Relaxed structures from a DFT study of a single Ir adatom at an A step (with a square microfacet), with Ag in every second site of its edge, of Ir(111)

They can include metastable forms and reference structures, such as a clean host or a free molecule. Learned potentials proposed many of the starting structures, and made any amorphous part.

A clean slab (Ag2Ir78), relaxed in r2SCAN+rVV10 with the first 40 atoms held:
80
Lattice="10.8442 0 0 0 11.1779 0 0 0 24.3" pbc="T T F"
Ir 0 1.315 2
Ir 2.711 1.315 2
Ir 5.422 1.315 2
Ir 8.133 1.315 2
Ir 1.356 10.192 2.465
Ir 4.067 10.192 2.465
Ir 6.778 10.192 2.465
Ir 9.489 10.192 2.465
Ir 0 7.89 2.93
Ir 2.711 7.89 2.93
Ir 5.422 7.89 2.93
Ir 8.133 7.89 2.93
Ir 1.356 5.589 3.395
Ir 4.067 5.589 3.395
Ir 6.778 5.589 3.395
Ir 9.489 5.589 3.395
Ir 0 3.288 3.86
Ir 2.711 3.288 3.86
Ir 5.422 3.288 3.86
Ir 8.133 3.288 3.86
Ir 1.356 0.986 4.325
Ir 4.067 0.986 4.325
Ir 6.778 0.986 4.325
Ir 9.489 0.986 4.325
Ir 0 9.863 4.79
Ir 2.711 9.863 4.79
Ir 5.422 9.863 4.79
Ir 8.133 9.863 4.79
Ir 1.356 7.562 5.255
Ir 4.067 7.562 5.255
Ir 6.778 7.562 5.255
Ir 9.489 7.562 5.255
Ir 0 5.26 5.719
Ir 2.711 5.26 5.719
Ir 5.422 5.26 5.719
Ir 8.133 5.26 5.719
Ir 1.356 2.959 6.184
Ir 4.067 2.959 6.184
Ir 6.778 2.959 6.184
Ir 9.489 2.959 6.184
Ir 0.001 0.667 6.634
Ir 2.71 0.667 6.634
Ir 5.423 0.667 6.634
Ir 8.132 0.667 6.634
Ir 1.356 9.552 7.071
Ir 4.067 9.551 7.078
Ir 6.778 9.552 7.071
Ir 9.489 9.551 7.078
Ir 2.713 7.262 7.55
Ir 5.42 7.262 7.55
Ir 8.136 7.262 7.55
Ir 10.842 7.262 7.55
Ir 1.356 4.947 7.981
Ir 4.067 4.947 7.998
Ir 6.778 4.947 7.981
Ir 9.489 4.947 7.998
Ir 2.713 2.615 8.47
Ir 5.42 2.615 8.47
Ir 8.135 2.615 8.47
Ir 10.842 2.615 8.47
Ir 1.356 0.332 9.03
Ir 4.067 0.301 8.953
Ir 6.778 0.332 9.03
Ir 9.489 0.301 8.953
Ir 0.012 9.217 9.36
Ir 2.699 9.217 9.36
Ir 5.434 9.217 9.36
Ir 8.121 9.217 9.36
Ir 1.356 6.903 9.824
Ir 4.067 6.912 9.834
Ir 6.778 6.903 9.824
Ir 9.489 6.912 9.834
Ir 0.012 4.669 10.264
Ir 2.699 4.669 10.264
Ir 5.435 4.669 10.264
Ir 8.121 4.669 10.264
Ir 1.356 2.45 10.671
Ir 6.778 2.45 10.671
Ag 4.067 2.273 10.975
Ag 9.489 2.273 10.975

A clean slab (Ag2Ir78), relaxed in PBEsol with the first 40 atoms held:
80
Lattice="10.834 0 0 0 11.1674 0 0 0 24.2772" pbc="T T F"
Ir 0 1.314 1.998
Ir 2.708 1.314 1.998
Ir 5.417 1.314 1.998
Ir 8.125 1.314 1.998
Ir 1.354 10.182 2.463
Ir 4.063 10.182 2.463
Ir 6.771 10.182 2.463
Ir 9.48 10.182 2.463
Ir 0 7.883 2.927
Ir 2.708 7.883 2.927
Ir 5.417 7.883 2.927
Ir 8.125 7.883 2.927
Ir 1.354 5.584 3.392
Ir 4.063 5.584 3.392
Ir 6.771 5.584 3.392
Ir 9.48 5.584 3.392
Ir 0 3.284 3.856
Ir 2.708 3.284 3.856
Ir 5.417 3.284 3.856
Ir 8.125 3.284 3.856
Ir 1.354 0.985 4.321
Ir 4.063 0.985 4.321
Ir 6.771 0.985 4.321
Ir 9.48 0.985 4.321
Ir 0 9.854 4.785
Ir 2.708 9.854 4.785
Ir 5.417 9.854 4.785
Ir 8.125 9.854 4.785
Ir 1.354 7.554 5.25
Ir 4.063 7.554 5.25
Ir 6.771 7.554 5.25
Ir 9.48 7.554 5.25
Ir 0 5.255 5.714
Ir 2.708 5.255 5.714
Ir 5.417 5.255 5.714
Ir 8.125 5.255 5.714
Ir 1.354 2.956 6.179
Ir 4.063 2.956 6.179
Ir 6.771 2.956 6.179
Ir 9.48 2.956 6.179
Ir 0.001 0.665 6.628
Ir 2.707 0.665 6.628
Ir 5.418 0.665 6.628
Ir 8.124 0.665 6.628
Ir 1.354 9.542 7.066
Ir 4.063 9.542 7.073
Ir 6.771 9.542 7.066
Ir 9.48 9.542 7.073
Ir 2.711 7.254 7.541
Ir 5.415 7.254 7.541
Ir 8.128 7.254 7.541
Ir 10.832 7.254 7.541
Ir 1.354 4.943 7.976
Ir 4.063 4.942 7.992
Ir 6.771 4.943 7.976
Ir 9.48 4.942 7.992
Ir -0.001 2.616 8.46
Ir 2.709 2.616 8.46
Ir 5.416 2.616 8.46
Ir 8.126 2.616 8.46
Ir 4.063 0.302 8.944
Ir 9.48 0.302 8.944
Ir 1.354 0.333 9.013
Ir 6.771 0.333 9.013
Ir 0.011 9.209 9.351
Ir 2.698 9.209 9.351
Ir 5.428 9.209 9.351
Ir 8.115 9.209 9.351
Ir 1.354 6.903 9.811
Ir 4.063 6.908 9.821
Ir 6.771 6.903 9.811
Ir 9.48 6.908 9.821
Ir 0.014 4.67 10.254
Ir 2.695 4.67 10.254
Ir 5.431 4.67 10.254
Ir 8.112 4.67 10.254
Ir 1.354 2.453 10.662
Ir 6.771 2.453 10.662
Ag 4.063 2.296 10.932
Ag 9.48 2.296 10.932

A clean slab (Ag2Ir78), relaxed in RPBE with the first 40 atoms held:
80
Lattice="10.9924 0 0 0 11.3307 0 0 0 24.6322" pbc="T T F"
Ir 0 1.333 2.027
Ir 2.748 1.333 2.027
Ir 5.496 1.333 2.027
Ir 8.244 1.333 2.027
Ir 1.374 10.331 2.499
Ir 4.122 10.331 2.499
Ir 6.87 10.331 2.499
Ir 9.618 10.331 2.499
Ir 0 7.998 2.97
Ir 2.748 7.998 2.97
Ir 5.496 7.998 2.97
Ir 8.244 7.998 2.97
Ir 1.374 5.665 3.441
Ir 4.122 5.665 3.441
Ir 6.87 5.665 3.441
Ir 9.618 5.665 3.441
Ir 0 3.333 3.913
Ir 2.748 3.333 3.913
Ir 5.496 3.333 3.913
Ir 8.244 3.333 3.913
Ir 1.374 1 4.384
Ir 4.122 1 4.384
Ir 6.87 1 4.384
Ir 9.618 1 4.384
Ir 0 9.998 4.855
Ir 2.748 9.998 4.855
Ir 5.496 9.998 4.855
Ir 8.244 9.998 4.855
Ir 1.374 7.665 5.326
Ir 4.122 7.665 5.326
Ir 6.87 7.665 5.326
Ir 9.618 7.665 5.326
Ir 0 5.332 5.798
Ir 2.748 5.332 5.798
Ir 5.496 5.332 5.798
Ir 8.244 5.332 5.798
Ir 1.374 2.999 6.269
Ir 4.122 2.999 6.269
Ir 6.87 2.999 6.269
Ir 9.618 2.999 6.269
Ir 0.001 0.677 6.72
Ir 2.747 0.677 6.72
Ir 5.497 0.677 6.72
Ir 8.243 0.677 6.72
Ir 1.374 9.683 7.164
Ir 4.122 9.682 7.171
Ir 6.87 9.683 7.164
Ir 9.618 9.682 7.171
Ir 2.751 7.36 7.648
Ir 5.494 7.36 7.648
Ir 8.247 7.36 7.648
Ir 10.99 7.36 7.648
Ir 1.374 5.015 8.087
Ir 4.122 5.013 8.105
Ir 6.87 5.015 8.087
Ir 9.618 5.013 8.105
Ir 2.752 2.65 8.587
Ir 5.493 2.65 8.587
Ir 8.248 2.65 8.587
Ir 10.989 2.65 8.587
Ir 1.374 0.338 9.144
Ir 4.122 0.304 9.068
Ir 6.87 0.338 9.144
Ir 9.618 0.304 9.068
Ir 0.012 9.344 9.483
Ir 2.736 9.344 9.483
Ir 5.508 9.344 9.483
Ir 8.232 9.344 9.483
Ir 1.374 7.005 9.953
Ir 4.122 7.01 9.963
Ir 6.87 7.005 9.953
Ir 9.618 7.01 9.963
Ir 0.014 4.744 10.4
Ir 2.734 4.744 10.4
Ir 5.511 4.744 10.4
Ir 8.23 4.744 10.4
Ir 1.374 2.501 10.818
Ir 6.87 2.501 10.818
Ag 4.122 2.309 11.172
Ag 9.618 2.309 11.172
